Relaxed structures: Pna21 BeSiN2(010) on P63mc GaN(10-10)

2 cells of BeSiN2(010) on 3 of GaN(10-10), with [100] along [0001]; the film is strained by +4.3% and +2.2% in the plane and −1.0% along its normal. The learned potential PET-MAD placed the film on the substrate, for up to three pairs of terminations. DFT then relaxed up to 6 Å on each side of the interface, with the rest of the substrate held and the rest of the film rigid, and the same atoms of each slab alone.

The interface (24 Be, 42 Ga, 90 N and 24 Si atoms), relaxed in r2SCAN+rVV10:
180
Lattice="0 5.1828 0 -9.5471 0 0 0 0 48" pbc="T T F"
N -6.364 3.224 6.618
N -3.182 3.224 6.618
N 0.001 3.224 6.618
Ga -6.366 5.015 6.882
Ga -3.183 5.015 6.882
Ga -0.001 5.015 6.882
Ga -7.954 2.605 7.423
Ga -4.772 2.605 7.423
Ga -1.59 2.605 7.423
N -7.957 0.658 7.497
N -4.774 0.658 7.497
N -1.592 0.658 7.497
N -7.955 3.223 9.343
N -4.773 3.223 9.343
N -1.59 3.223 9.343
Ga -7.957 5.163 9.397
Ga -4.774 5.163 9.397
Ga -1.592 5.163 9.397
N -6.367 0.646 10.261
N -3.184 0.646 10.261
N -0.002 0.646 10.261
Ga -9.546 2.606 10.251
Ga -6.364 2.606 10.251
Ga -3.181 2.606 10.251
Ga -6.365 0 12.099
Ga -3.182 0 12.099
Ga 0 0 12.099
N -6.365 3.23 12.099
N -3.182 3.23 12.099
N 0 3.23 12.099
N -7.956 0.639 13.018
N -4.774 0.639 13.018
N -1.591 0.639 13.018
Ga -7.956 2.591 13.018
Ga -4.774 2.591 13.018
Ga -1.591 2.591 13.018
Ga -7.956 0 14.855
Ga -4.774 0 14.855
Ga -1.591 0 14.855
N -7.956 3.23 14.855
N -4.774 3.23 14.855
N -1.591 3.23 14.855
N -6.365 0.639 15.774
N -3.182 0.639 15.774
N 0 0.639 15.774
Ga -6.365 2.591 15.774
Ga -3.182 2.591 15.774
Ga 0 2.591 15.774
Ga -6.365 0 17.611
Ga -3.182 0 17.611
Ga 0 0 17.611
N -6.365 3.23 17.611
N -3.182 3.23 17.611
N 0 3.23 17.611
N -7.956 0.639 18.53
N -4.774 0.639 18.53
N -1.591 0.639 18.53
Ga -7.956 2.591 18.53
Ga -4.774 2.591 18.53
Ga -1.591 2.591 18.53
Ga -4.772 0.014 20.346
N -4.787 3.245 20.343
Ga -8.02 0.001 20.388
Ga -1.517 0.001 20.387
N -8.03 3.229 20.384
N -1.52 3.232 20.368
N -6.409 0.655 21.183
N -3.131 0.66 21.162
Ga -6.413 2.591 21.191
Ga -3.146 2.592 21.158
Ga -0.014 2.578 21.44
N -9.534 0.611 21.503
N -3.143 3.31 22.944
Ga -6.337 0.047 23.013
Ga -3.182 0.054 22.996
N -6.436 3.291 23.018
N -0.037 3.173 23.384
Ga -4.773 2.587 23.532
Ga -9.514 5.158 23.494
N -4.751 0.811 23.593
N -1.77 0.644 24.179
Ga -7.831 2.549 24.159
Ga -1.814 2.604 24.158
N -7.715 0.584 24.277
N -2.648 3.429 25.776
Si -6.982 5.003 25.826
Si -1.965 5.05 25.807
N -7.587 3.363 25.878
N -5.262 4.904 26.003
Be -4.361 3.519 26.112
N -0.292 4.94 26.09
Be -9.17 3.484 26.248
N -2.744 0.758 27.114
Si -4.529 0.733 27.197
N -7.503 0.758 27.232
N -5.056 2.43 27.246
Be -6.9 2.471 27.203
Be -2.126 2.492 27.208
Si -9.254 0.752 27.336
N -0.318 2.416 27.331
N -7.506 3.328 28.703
N -2.734 3.326 28.685
Si -9.278 3.361 28.743
Si -4.509 3.353 28.687
N -5.039 5.046 28.676
N -0.29 5.043 28.743
Be -6.866 5.093 28.668
Be -2.122 5.083 28.662
Be -9.278 0.743 30.132
Be -4.5 0.739 30.094
N -7.451 0.8 30.119
N -2.683 0.798 30.107
Si -6.888 2.478 30.104
N -5.118 2.501 30.081
Si -2.124 2.478 30.1
N -0.351 2.497 30.113
Be -9.282 3.335 31.524
Be -4.508 3.335 31.524
N -7.453 3.389 31.502
N -2.68 3.389 31.502
Si -6.889 5.071 31.514
N -5.12 5.098 31.536
Si -2.116 5.071 31.514
N -0.346 5.098 31.536
N -7.509 0.735 32.918
N -2.735 0.735 32.918
Si -9.276 0.761 32.945
Si -4.503 0.761 32.945
Be -6.897 2.498 32.942
Be -2.124 2.498 32.942
N -5.067 2.445 32.967
N -0.294 2.445 32.967
N -5.064 5.03 34.34
N -0.291 5.03 34.34
N -7.503 3.33 34.379
N -2.73 3.33 34.379
Si -9.271 3.352 34.36
Si -4.497 3.352 34.36
Be -6.892 5.092 34.353
Be -2.119 5.092 34.353
Be -9.279 0.744 35.778
Be -4.505 0.744 35.778
N -7.45 0.796 35.794
N -2.677 0.796 35.794
Si -6.888 2.479 35.784
N -5.119 2.505 35.763
Si -2.115 2.479 35.784
N -0.345 2.505 35.763
Be -9.282 3.335 37.203
Be -4.508 3.335 37.203
N -7.453 3.389 37.181
N -2.68 3.389 37.181
Si -6.889 5.071 37.192
N -5.12 5.095 37.216
Si -2.116 5.071 37.192
N -0.347 5.095 37.216
N -7.512 0.739 38.582
N -2.738 0.739 38.582
Si -9.28 0.763 38.61
Si -4.506 0.763 38.61
Be -6.89 2.492 38.561
N -5.063 2.455 38.627
Be -2.116 2.492 38.561
N -0.289 2.455 38.627
N -5.081 5.031 40.032
N -0.307 5.031 40.032
Si -9.291 3.361 40.065
N -7.522 3.352 40.096
Si -4.518 3.361 40.065
N -2.748 3.352 40.096
Be -6.915 5.042 40.132
Be -2.141 5.042 40.132
Be -9.157 0.909 41.227
Be -4.384 0.909 41.227
Si -6.814 2.205 41.165
Si -2.04 2.205 41.165
N -7.577 0.782 41.408
N -2.804 0.782 41.408
N -5.167 2.4 41.351
N -0.394 2.4 41.351

The strained slab of Pna21 BeSiN2(010) alone (24 Be, 48 N and 24 Si atoms), relaxed in r2SCAN+rVV10:
96
Lattice="0 5.1828 0 -9.5471 0 0 0 0 28.8" pbc="T T F"
N -7.572 3.379 6.631
N -2.798 3.379 6.631
N -5.163 4.994 6.692
N -0.39 4.994 6.692
Be -9.154 3.492 6.804
Be -4.38 3.492 6.804
Si -6.811 4.803 6.867
Si -2.038 4.803 6.867
N -7.517 0.766 7.946
N -2.744 0.767 7.946
Be -6.91 2.453 7.913
Be -2.136 2.453 7.913
Si -9.291 0.769 7.978
Si -4.517 0.769 7.979
N -5.082 2.44 8.013
N -0.308 2.44 8.014
Si -9.277 3.354 9.434
Si -4.503 3.353 9.434
N -5.061 5.045 9.421
N -0.287 5.045 9.421
N -7.507 3.333 9.462
N -2.733 3.333 9.462
Be -6.887 5.081 9.473
Be -2.113 5.081 9.473
Be -9.28 0.745 10.847
Be -4.506 0.745 10.847
N -5.118 2.502 10.834
Si -2.116 2.482 10.85
N -0.345 2.502 10.833
N -7.455 0.8 10.867
N -2.682 0.8 10.867
Si -6.889 2.482 10.85
N -7.451 3.388 12.25
N -2.678 3.388 12.25
Be -9.28 3.333 12.272
Be -4.506 3.333 12.272
Si -6.887 5.069 12.261
N -5.118 5.096 12.284
Si -2.114 5.069 12.261
N -0.344 5.096 12.284
N -7.507 0.734 13.665
N -2.733 0.734 13.665
Si -9.274 0.76 13.692
Si -4.501 0.76 13.692
N -5.065 2.444 13.714
N -0.291 2.444 13.714
Be -6.895 2.497 13.69
Be -2.122 2.497 13.69
N -7.501 3.329 15.126
N -2.728 3.329 15.126
Si -9.268 3.351 15.107
Si -4.495 3.351 15.107
N -5.062 5.028 15.087
N -0.289 5.028 15.087
Be -6.89 5.091 15.1
Be -2.116 5.091 15.1
Be -9.277 0.742 16.526
Be -4.503 0.742 16.526
N -7.448 0.794 16.542
N -2.674 0.794 16.542
Si -6.886 2.478 16.532
N -5.117 2.503 16.51
Si -2.113 2.478 16.532
N -0.343 2.503 16.51
N -7.451 3.388 17.928
N -2.678 3.388 17.928
Si -6.887 5.069 17.94
Si -2.114 5.069 17.94
Be -9.28 3.333 17.951
Be -4.506 3.333 17.951
N -5.118 5.093 17.963
N -0.344 5.093 17.963
N -7.51 0.738 19.33
N -2.736 0.738 19.33
Be -6.888 2.491 19.308
Be -2.114 2.491 19.308
Si -9.277 0.762 19.358
Si -4.504 0.762 19.358
N -5.061 2.454 19.374
N -0.287 2.454 19.374
Si -9.289 3.36 20.813
N -7.519 3.351 20.844
Si -4.515 3.36 20.813
N -2.746 3.351 20.844
N -5.079 5.03 20.78
N -0.305 5.03 20.78
Be -6.913 5.04 20.879
Be -2.139 5.04 20.879
Si -6.812 2.203 21.913
Si -2.038 2.203 21.913
Be -9.155 0.908 21.974
Be -4.382 0.908 21.974
N -5.165 2.399 22.099
N -0.392 2.399 22.099
N -7.575 0.781 22.156
N -2.802 0.781 22.156

The interface (24 Be, 42 Ga, 90 N and 24 Si atoms), relaxed in r2SCAN+rVV10:
180
Lattice="0 5.1828 0 -9.5471 0 0 0 0 48" pbc="T T F"
N -6.364 3.224 6.7
N -3.182 3.224 6.7
N 0.001 3.224 6.7
Ga -6.366 5.015 6.963
Ga -3.183 5.015 6.963
Ga -0.001 5.015 6.963
Ga -7.954 2.605 7.504
Ga -4.772 2.605 7.504
Ga -1.59 2.605 7.504
N -7.957 0.658 7.578
N -4.774 0.658 7.578
N -1.592 0.658 7.578
N -7.955 3.223 9.424
N -4.773 3.223 9.424
N -1.59 3.223 9.424
Ga -7.957 5.163 9.479
Ga -4.774 5.163 9.479
Ga -1.592 5.163 9.479
N -6.367 0.646 10.342
N -3.184 0.646 10.342
N -0.002 0.646 10.342
Ga -9.546 2.606 10.332
Ga -6.364 2.606 10.332
Ga -3.181 2.606 10.332
Ga -6.365 0 12.181
Ga -3.182 0 12.181
Ga 0 0 12.181
N -6.365 3.23 12.181
N -3.182 3.23 12.181
N 0 3.23 12.181
N -7.956 0.639 13.1
N -4.774 0.639 13.1
N -1.591 0.639 13.1
Ga -7.956 2.591 13.1
Ga -4.774 2.591 13.1
Ga -1.591 2.591 13.1
Ga -7.956 0 14.937
Ga -4.774 0 14.937
Ga -1.591 0 14.937
N -7.956 3.23 14.937
N -4.774 3.23 14.937
N -1.591 3.23 14.937
N -6.365 0.639 15.855
N -3.182 0.639 15.855
N 0 0.639 15.855
Ga -6.365 2.591 15.855
Ga -3.182 2.591 15.855
Ga 0 2.591 15.855
Ga -6.365 0 17.693
Ga -3.182 0 17.693
Ga 0 0 17.693
N -6.365 3.23 17.693
N -3.182 3.23 17.693
N 0 3.23 17.693
N -7.956 0.639 18.611
N -4.774 0.639 18.611
N -1.591 0.639 18.611
Ga -7.956 2.591 18.611
Ga -4.774 2.591 18.611
Ga -1.591 2.591 18.611
N -7.908 3.233 20.449
N -4.827 3.234 20.449
N -1.591 3.234 20.4
Ga -1.575 5.168 20.404
Ga -7.918 0.008 20.503
Ga -4.824 0.005 20.473
N -3.173 0.649 21.272
N -0.017 0.641 21.346
Ga -9.539 2.583 21.278
Ga -3.193 2.587 21.265
Ga -6.369 2.604 21.477
N -6.35 0.637 21.564
N -3.195 3.236 23.034
N -0.013 3.24 23.027
Ga -3.11 5.152 23.036
Ga -0.065 5.153 23.163
N -6.369 3.244 23.427
Ga -6.322 0.05 23.573
N -1.635 0.579 24.13
Ga -4.62 2.634 24.111
Ga -1.616 2.605 24.113
Ga -8.144 2.678 24.131
N -8.143 0.724 24.18
N -4.489 0.684 24.228
N -1.938 0.142 25.609
Si -3.753 0.084 25.73
Si -8.132 0.078 25.827
N -8.84 3.634 25.83
N -4.28 3.56 25.878
Be -1.201 3.667 25.889
N -6.476 5.168 26.017
Be -5.903 3.734 26.233
Be -1.197 1.038 27.031
N -8.937 1.032 27.085
N -4.138 0.997 27.176
Si -8.347 2.688 27.218
Si -3.568 2.661 27.223
Be -5.942 0.931 27.252
N -6.579 2.659 27.311
N -1.816 2.759 27.27
Be -8.355 0.104 28.633
Be -3.565 0.104 28.628
N -1.761 0.081 28.626
N -8.965 3.537 28.623
N -4.188 3.522 28.63
N -6.537 0.044 28.722
Si -5.963 3.554 28.71
Si -1.191 3.589 28.659
Si -1.196 0.978 30.039
N -1.752 2.663 30.049
N -8.969 0.943 30.067
N -4.185 0.944 30.076
Si -5.957 0.967 30.077
N -6.531 2.642 30.077
Be -8.36 2.7 30.071
Be -3.568 2.704 30.072
Si -8.349 0.098 31.487
N -6.582 0.124 31.46
Si -3.576 0.098 31.487
N -1.808 0.124 31.46
Be -5.97 3.544 31.485
Be -1.197 3.544 31.485
N -8.914 3.597 31.509
N -4.14 3.597 31.509
Be -5.965 0.95 32.895
Be -1.192 0.95 32.895
N -8.911 1.012 32.882
N -4.137 1.012 32.882
Si -8.344 2.69 32.903
N -6.576 2.712 32.921
Si -3.57 2.69 32.903
N -1.802 2.712 32.921
Be -8.352 0.116 34.321
N -6.523 0.063 34.337
Be -3.578 0.116 34.321
N -1.75 0.063 34.337
N -8.965 3.537 34.305
N -4.192 3.537 34.305
Si -5.961 3.563 34.327
Si -1.188 3.563 34.327
Si -5.962 0.971 35.735
Si -1.189 0.971 35.735
Be -8.355 2.708 35.746
N -6.526 2.653 35.724
Be -3.581 2.708 35.746
N -1.753 2.653 35.724
N -8.966 0.944 35.758
N -4.193 0.944 35.758
N -6.582 0.124 37.139
N -1.808 0.124 37.139
Si -8.349 0.098 37.166
Si -3.576 0.098 37.166
Be -5.97 3.544 37.164
Be -1.197 3.544 37.164
N -8.916 3.605 37.184
N -4.142 3.605 37.184
N -8.928 1.009 38.541
Be -5.953 0.97 38.516
N -4.154 1.009 38.541
Be -1.18 0.97 38.516
Si -8.354 2.684 38.563
N -6.577 2.722 38.583
Si -3.581 2.684 38.563
N -1.804 2.722 38.583
N -8.972 3.507 40.006
Si -5.969 3.544 40.033
N -4.199 3.507 40.006
Si -1.196 3.544 40.033
N -6.561 0.009 40.075
N -1.787 0.009 40.075
Be -8.353 0.053 40.116
Be -3.579 0.053 40.116
Si -5.811 1.117 41.149
Si -1.038 1.117 41.149
Be -8.256 2.421 41.177
Be -3.483 2.421 41.177
N -6.63 2.575 41.311
N -1.856 2.575 41.311
N -8.976 0.983 41.375
N -4.203 0.983 41.375

The strained slab of Pna21 BeSiN2(010) alone (24 Be, 48 N and 24 Si atoms), relaxed in r2SCAN+rVV10:
96
Lattice="0 5.1828 0 -9.5471 0 0 0 0 28.8" pbc="T T F"
N -6.576 5.172 6.628
N -1.802 5.172 6.628
N -8.999 3.584 6.692
N -4.225 3.584 6.692
Be -5.858 3.728 6.819
Be -1.084 3.728 6.819
Si -8.187 5.049 6.839
Si -3.413 5.049 6.839
Be -5.953 0.924 7.884
Be -1.179 0.925 7.884
N -8.936 0.964 7.928
N -4.162 0.964 7.928
Si -8.343 2.614 7.971
N -6.569 2.64 8.003
Si -3.57 2.614 7.971
N -1.796 2.64 8.003
N -8.948 3.43 9.43
N -4.175 3.43 9.429
Si -5.953 3.467 9.444
Si -1.18 3.466 9.444
N -6.528 5.141 9.464
N -1.755 5.141 9.464
Be -8.329 5.174 9.478
Be -3.555 5.174 9.478
Si -5.954 0.869 10.839
Si -1.181 0.868 10.839
N -6.518 2.547 10.83
N -1.745 2.547 10.83
N -8.954 0.842 10.864
N -4.18 0.843 10.864
Be -8.34 2.603 10.851
Be -3.566 2.603 10.851
N -6.568 0.023 12.246
N -1.794 0.023 12.246
Be -5.956 3.443 12.271
Be -1.183 3.443 12.271
N -8.9 3.496 12.295
N -4.126 3.496 12.295
Si -8.335 5.179 12.273
Si -3.562 5.179 12.273
Be -5.951 0.848 13.681
Be -1.177 0.848 13.681
N -8.897 0.911 13.668
N -4.123 0.911 13.668
Si -8.33 2.589 13.688
N -6.562 2.611 13.707
Si -3.556 2.589 13.688
N -1.788 2.611 13.707
Be -8.338 0.014 15.106
Be -3.564 0.014 15.106
N -8.951 3.436 15.091
N -4.178 3.436 15.091
Si -5.947 3.461 15.112
Si -1.174 3.461 15.112
N -6.509 5.145 15.122
N -1.736 5.145 15.122
N -8.952 0.843 16.543
N -4.179 0.843 16.543
Si -5.948 0.87 16.52
Si -1.175 0.87 16.52
Be -8.341 2.606 16.531
N -6.512 2.551 16.509
Be -3.567 2.606 16.531
N -1.739 2.551 16.509
N -6.568 0.023 17.924
N -1.794 0.023 17.924
Be -5.956 3.443 17.949
Be -1.183 3.443 17.949
N -8.902 3.504 17.97
N -4.128 3.504 17.97
Si -8.335 5.179 17.951
Si -3.562 5.179 17.951
N -8.914 0.908 19.327
Be -5.939 0.868 19.302
N -4.14 0.908 19.327
Be -1.166 0.868 19.302
Si -8.34 2.582 19.349
Si -3.567 2.582 19.349
N -6.563 2.621 19.368
N -1.79 2.621 19.368
N -8.958 3.406 20.791
Si -5.955 3.443 20.819
N -4.185 3.406 20.791
Si -1.181 3.443 20.819
Be -8.339 5.134 20.901
N -6.547 5.091 20.86
Be -3.565 5.134 20.901
N -1.773 5.091 20.86
Si -5.798 1.016 21.934
Si -1.024 1.016 21.934
Be -8.242 2.319 21.963
Be -3.469 2.319 21.963
N -6.616 2.474 22.097
N -1.842 2.474 22.097
N -8.962 0.882 22.16
N -4.189 0.882 22.16
